Relaxed structures from a DFT study of IrCp(CO) adsorbed on Ir(211)

They can include metastable forms and reference structures, such as a clean host or a free molecule. Learned potentials proposed many of the starting structures, and made any amorphous part.

A slab (C6H5Ir73O), relaxed in rev-vdW-DF2 with the first 36 atoms held:
85
Lattice="10.5678 0 0 -2.1136 10.3543 0 0 0 25" pbc="T T F"
Ir 9.511 0.863 6
Ir 7.397 2.589 6
Ir 5.284 4.314 6
Ir 3.17 6.04 6
Ir 1.057 7.766 6
Ir -1.057 9.492 6
Ir 3.523 0 6.788
Ir 1.409 1.726 6.788
Ir -0.705 3.451 6.788
Ir 7.75 5.177 6.788
Ir 5.636 6.903 6.788
Ir 3.523 8.629 6.788
Ir 5.988 0.863 7.575
Ir 3.875 2.589 7.575
Ir 1.761 4.314 7.575
Ir -0.352 6.04 7.575
Ir 8.102 7.766 7.575
Ir 5.988 9.492 7.575
Ir 0 0 8.363
Ir 8.454 1.726 8.363
Ir 6.341 3.451 8.363
Ir 4.227 5.177 8.363
Ir 2.114 6.903 8.363
Ir 0 8.629 8.363
Ir 2.466 0.863 9.151
Ir 0.352 2.589 9.151
Ir 8.806 4.314 9.151
Ir 6.693 6.04 9.151
Ir 4.579 7.766 9.151
Ir 2.466 9.492 9.151
Ir 7.045 0 9.938
Ir 4.932 1.726 9.938
Ir 2.818 3.451 9.938
Ir 0.705 5.177 9.938
Ir -1.409 6.903 9.938
Ir 7.045 8.629 9.938
Ir 9.499 0.849 10.716
Ir 7.386 2.569 10.707
Ir 5.269 4.292 10.71
Ir 3.156 6.022 10.718
Ir 1.038 7.747 10.71
Ir -1.074 9.476 10.707
Ir 1.39 1.708 11.454
Ir 9.85 3.429 11.454
Ir 7.738 5.154 11.452
Ir 5.614 6.886 11.466
Ir 3.511 8.604 11.466
Ir 1.388 10.338 11.452
Ir 5.993 0.873 12.254
Ir 3.851 2.613 12.284
Ir 1.759 4.312 12.289
Ir -0.323 6.022 12.284
Ir 8.111 7.772 12.254
Ir 5.972 9.471 12.265
Ir 0.004 0.001 13.15
Ir 8.454 1.73 13.15
Ir 6.34 3.454 13.125
Ir 4.286 5.153 13.089
Ir 2.078 6.956 13.088
Ir 0.003 8.628 13.125
Ir 0.318 2.546 13.748
Ir 2.462 0.832 13.76
Ir 8.777 4.304 13.759
Ir 6.719 6.035 13.78
Ir 2.456 9.517 13.781
Ir 4.585 7.772 14.009
Ir 6.987 0.004 14.5
Ir 4.889 1.659 14.504
Ir 9.102 6.847 14.504
Ir 7.061 8.572 14.5
Ir 2.791 3.346 14.67
Ir 0.605 5.128 14.671
Ir 3.103 5.959 15.207
C 4.268 7.375 16.012
C 1.708 3.069 16.552
C 0.55 4.008 16.552
H 1.587 2.005 16.758
H -0.466 3.668 16.752
C 2.882 3.825 16.898
C 1.045 5.313 16.896
C 2.506 5.238 17.109
O 4.612 7.785 17.069
H 3.802 3.396 17.294
H 0.435 6.124 17.293
H 2.987 5.832 17.89

A slab (C6H5Ir73O), relaxed in rev-vdW-DF2 with the first 36 atoms held:
85
Lattice="10.5678 0 0 -2.1136 10.3543 0 0 0 25" pbc="T T F"
Ir 9.511 0.863 6
Ir 7.397 2.589 6
Ir 5.284 4.314 6
Ir 3.17 6.04 6
Ir 1.057 7.766 6
Ir -1.057 9.492 6
Ir 3.523 0 6.788
Ir 1.409 1.726 6.788
Ir -0.705 3.451 6.788
Ir 7.75 5.177 6.788
Ir 5.636 6.903 6.788
Ir 3.523 8.629 6.788
Ir 5.988 0.863 7.575
Ir 3.875 2.589 7.575
Ir 1.761 4.314 7.575
Ir -0.352 6.04 7.575
Ir 8.102 7.766 7.575
Ir 5.988 9.492 7.575
Ir 0 0 8.363
Ir 8.454 1.726 8.363
Ir 6.341 3.451 8.363
Ir 4.227 5.177 8.363
Ir 2.114 6.903 8.363
Ir 0 8.629 8.363
Ir 2.466 0.863 9.151
Ir 0.352 2.589 9.151
Ir 8.806 4.314 9.151
Ir 6.693 6.04 9.151
Ir 4.579 7.766 9.151
Ir 2.466 9.492 9.151
Ir 7.045 0 9.938
Ir 4.932 1.726 9.938
Ir 2.818 3.451 9.938
Ir 0.705 5.177 9.938
Ir -1.409 6.903 9.938
Ir 7.045 8.629 9.938
Ir 9.493 0.841 10.719
Ir 7.381 2.57 10.709
Ir 5.275 4.3 10.712
Ir 3.157 6.023 10.71
Ir 1.047 7.74 10.7
Ir -1.072 9.469 10.722
Ir 9.842 3.435 11.445
Ir 1.393 1.703 11.456
Ir 7.733 5.16 11.456
Ir 5.622 6.88 11.454
Ir 3.509 8.605 11.455
Ir 1.386 10.329 11.467
Ir 5.999 0.861 12.258
Ir 3.874 2.587 12.251
Ir 1.762 4.331 12.252
Ir -0.376 6.067 12.289
Ir 8.101 7.77 12.289
Ir 6.016 9.475 12.294
Ir 10.559 0.034 13.101
Ir 8.457 1.714 13.131
Ir 6.345 3.448 13.149
Ir 4.223 5.179 13.143
Ir 2.107 6.908 13.13
Ir 0.029 8.624 13.122
Ir 6.662 5.998 13.741
Ir 2.472 0.865 13.823
Ir 0.336 2.612 13.77
Ir 8.807 4.265 13.756
Ir 4.55 7.757 13.763
Ir 2.474 9.479 13.79
Ir 4.897 1.66 14.498
Ir 2.764 3.407 14.492
Ir 0.666 5.098 14.501
Ir 4.862 10.298 14.508
Ir 9.128 6.821 14.629
Ir 6.936 8.553 14.681
Ir -1.077 9.477 15.346
C 1.085 0.677 16.374
C 8.026 6.392 16.471
C 6.833 7.285 16.497
H 7.941 5.317 16.637
H 5.824 6.901 16.643
C -1.397 7.177 16.846
C 7.266 8.593 16.884
C 8.736 8.567 17.115
O 1.071 1.532 17.161
H -0.478 6.766 17.262
H 6.623 9.352 17.329
H -1.442 9.069 18.006

A slab (C6H5Ir73O), relaxed in rev-vdW-DF2 with the first 36 atoms held:
85
Lattice="10.5678 0 0 -2.1136 10.3543 0 0 0 25" pbc="T T F"
Ir 9.511 0.863 6
Ir 7.397 2.589 6
Ir 5.284 4.314 6
Ir 3.17 6.04 6
Ir 1.057 7.766 6
Ir -1.057 9.492 6
Ir 3.523 0 6.788
Ir 1.409 1.726 6.788
Ir -0.705 3.451 6.788
Ir 7.75 5.177 6.788
Ir 5.636 6.903 6.788
Ir 3.523 8.629 6.788
Ir 5.988 0.863 7.575
Ir 3.875 2.589 7.575
Ir 1.761 4.314 7.575
Ir -0.352 6.04 7.575
Ir 8.102 7.766 7.575
Ir 5.988 9.492 7.575
Ir 0 0 8.363
Ir 8.454 1.726 8.363
Ir 6.341 3.451 8.363
Ir 4.227 5.177 8.363
Ir 2.114 6.903 8.363
Ir 0 8.629 8.363
Ir 2.466 0.863 9.151
Ir 0.352 2.589 9.151
Ir 8.806 4.314 9.151
Ir 6.693 6.04 9.151
Ir 4.579 7.766 9.151
Ir 2.466 9.492 9.151
Ir 7.045 0 9.938
Ir 4.932 1.726 9.938
Ir 2.818 3.451 9.938
Ir 0.705 5.177 9.938
Ir -1.409 6.903 9.938
Ir 7.045 8.629 9.938
Ir 9.499 0.849 10.717
Ir 7.387 2.568 10.71
Ir 5.272 4.294 10.702
Ir 3.155 6.023 10.723
Ir 1.036 7.75 10.708
Ir -1.073 9.476 10.709
Ir 1.388 1.708 11.459
Ir 9.85 3.43 11.456
Ir 7.738 5.154 11.451
Ir 5.613 6.886 11.469
Ir 3.509 8.599 11.474
Ir 1.388 10.339 11.456
Ir 5.995 0.868 12.255
Ir 3.861 2.605 12.262
Ir 1.756 4.314 12.28
Ir -0.322 6.023 12.282
Ir 8.11 7.771 12.255
Ir 5.972 9.474 12.265
Ir 6.34 3.454 13.127
Ir 4.267 5.142 13.092
Ir 2.089 6.934 13.095
Ir 0.01 8.63 13.126
Ir 0.008 0.003 13.15
Ir 8.457 1.729 13.153
Ir 2.464 0.852 13.769
Ir 0.329 2.555 13.758
Ir 8.775 4.303 13.761
Ir 6.707 6.029 13.776
Ir 2.453 9.52 13.785
Ir 4.578 7.761 14.012
Ir 4.886 1.671 14.501
Ir 9.093 6.848 14.498
Ir 7.055 8.568 14.497
Ir 4.871 10.353 14.501
Ir 2.809 3.395 14.611
Ir 0.597 5.135 14.684
Ir 3.089 5.996 15.285
C 4.313 7.372 16.042
C 2.1 3.44 16.641
C 0.709 3.975 16.561
H -0.165 3.331 16.664
C 0.724 5.373 16.887
H 2.266 2.444 17.062
C 2.929 4.576 17.088
O 4.705 7.798 17.076
C 2.113 5.749 17.221
H -0.136 5.936 17.249
H 3.924 4.453 17.514
H 2.361 6.601 17.855

A slab (C6H5Ir73O), relaxed in rev-vdW-DF2 with the first 36 atoms held:
85
Lattice="10.5678 0 0 -2.1136 10.3543 0 0 0 25" pbc="T T F"
Ir 9.511 0.863 6
Ir 7.397 2.589 6
Ir 5.284 4.314 6
Ir 3.17 6.04 6
Ir 1.057 7.766 6
Ir -1.057 9.492 6
Ir 3.523 0 6.788
Ir 1.409 1.726 6.788
Ir -0.705 3.451 6.788
Ir 7.75 5.177 6.788
Ir 5.636 6.903 6.788
Ir 3.523 8.629 6.788
Ir 5.988 0.863 7.575
Ir 3.875 2.589 7.575
Ir 1.761 4.314 7.575
Ir -0.352 6.04 7.575
Ir 8.102 7.766 7.575
Ir 5.988 9.492 7.575
Ir 0 0 8.363
Ir 8.454 1.726 8.363
Ir 6.341 3.451 8.363
Ir 4.227 5.177 8.363
Ir 2.114 6.903 8.363
Ir 0 8.629 8.363
Ir 2.466 0.863 9.151
Ir 0.352 2.589 9.151
Ir 8.806 4.314 9.151
Ir 6.693 6.04 9.151
Ir 4.579 7.766 9.151
Ir 2.466 9.492 9.151
Ir 7.045 0 9.938
Ir 4.932 1.726 9.938
Ir 2.818 3.451 9.938
Ir 0.705 5.177 9.938
Ir -1.409 6.903 9.938
Ir 7.045 8.629 9.938
Ir 9.492 0.848 10.714
Ir 7.378 2.572 10.709
Ir 5.266 4.298 10.718
Ir 3.161 6.027 10.712
Ir 1.047 7.743 10.719
Ir -1.061 9.465 10.697
Ir 1.377 1.696 11.479
Ir 9.844 3.425 11.467
Ir 7.732 5.157 11.454
Ir 5.617 6.883 11.461
Ir 3.51 8.602 11.459
Ir 1.397 10.328 11.462
Ir 6.004 0.865 12.267
Ir 3.88 2.596 12.257
Ir 1.76 4.317 12.256
Ir -0.348 6.061 12.271
Ir 8.1 7.776 12.271
Ir 5.999 9.492 12.25
Ir 8.453 1.741 13.125
Ir 6.346 3.448 13.134
Ir -0.006 8.637 13.111
Ir -2.09 10.339 13.114
Ir 4.23 5.182 13.152
Ir 2.122 6.908 13.153
Ir 2.487 0.847 13.792
Ir 0.341 2.563 13.848
Ir 8.797 4.337 13.782
Ir 6.682 5.997 13.767
Ir 4.567 7.766 13.782
Ir 2.469 9.486 13.784
Ir 4.88 1.665 14.506
Ir 2.767 3.378 14.503
Ir 0.664 5.101 14.502
Ir 9.108 6.862 14.545
Ir 4.89 10.315 14.527
Ir 6.971 8.538 14.576
Ir 9.477 0.799 15.395
C -1.604 7.925 16.441
C 8.822 2.096 16.546
H 0.335 9.06 16.549
C 7.564 8.404 16.639
C -0.751 9.075 16.643
H -1.301 6.964 16.91
C -1.509 10.182 17.026
H 6.845 7.733 17.123
C 7.649 9.815 17.096
O 8.391 2.902 17.261
H 1.03 0.772 17.367
H 7 10.152 17.908

A slab (C6H5Ir73O), relaxed in rev-vdW-DF2 with the first 36 atoms held:
85
Lattice="10.5678 0 0 -2.1136 10.3543 0 0 0 25" pbc="T T F"
Ir 9.511 0.863 6
Ir 7.397 2.589 6
Ir 5.284 4.314 6
Ir 3.17 6.04 6
Ir 1.057 7.766 6
Ir -1.057 9.492 6
Ir 3.523 0 6.788
Ir 1.409 1.726 6.788
Ir -0.705 3.451 6.788
Ir 7.75 5.177 6.788
Ir 5.636 6.903 6.788
Ir 3.523 8.629 6.788
Ir 5.988 0.863 7.575
Ir 3.875 2.589 7.575
Ir 1.761 4.314 7.575
Ir -0.352 6.04 7.575
Ir 8.102 7.766 7.575
Ir 5.988 9.492 7.575
Ir 0 0 8.363
Ir 8.454 1.726 8.363
Ir 6.341 3.451 8.363
Ir 4.227 5.177 8.363
Ir 2.114 6.903 8.363
Ir 0 8.629 8.363
Ir 2.466 0.863 9.151
Ir 0.352 2.589 9.151
Ir 8.806 4.314 9.151
Ir 6.693 6.04 9.151
Ir 4.579 7.766 9.151
Ir 2.466 9.492 9.151
Ir 7.045 0 9.938
Ir 4.932 1.726 9.938
Ir 2.818 3.451 9.938
Ir 0.705 5.177 9.938
Ir -1.409 6.903 9.938
Ir 7.045 8.629 9.938
Ir 9.498 0.84 10.709
Ir 7.387 2.567 10.714
Ir 5.259 4.304 10.697
Ir 3.15 6.025 10.719
Ir 1.046 7.753 10.712
Ir -1.069 9.47 10.718
Ir 1.393 1.704 11.454
Ir 9.841 3.427 11.468
Ir 7.727 5.139 11.479
Ir 5.613 6.885 11.462
Ir 3.499 8.611 11.459
Ir 1.393 10.332 11.461
Ir 5.987 0.872 12.25
Ir 3.886 2.588 12.271
Ir 1.782 4.322 12.272
Ir -0.349 6.039 12.256
Ir 8.109 7.772 12.257
Ir 5.987 9.507 12.266
Ir 10.563 0.004 13.134
Ir 8.469 1.727 13.128
Ir 6.321 3.471 13.115
Ir 4.237 5.172 13.112
Ir 2.117 6.911 13.153
Ir 0.004 8.632 13.152
Ir 2.425 0.843 13.767
Ir 0.377 2.583 13.783
Ir 8.784 4.298 13.849
Ir 6.674 6.057 13.792
Ir 4.573 7.766 13.784
Ir 2.469 9.478 13.781
Ir 2.789 3.393 14.547
Ir 0.638 5.121 14.502
Ir 9.097 6.837 14.503
Ir 6.996 8.565 14.506
Ir 4.901 10.303 14.526
Ir 4.858 1.632 14.573
Ir 7.342 2.537 15.397
C 3.866 3.439 16.446
C 8.75 2.159 16.542
C 4.608 2.158 16.641
H 4.6 5.561 16.567
C 4.827 4.498 16.657
H 2.86 3.546 16.906
C 6.06 3.969 17.041
H 4.089 1.319 17.117
C 5.974 2.514 17.101
O 9.63 1.903 17.253
H 6.9 4.568 17.393
H 6.436 1.935 17.903
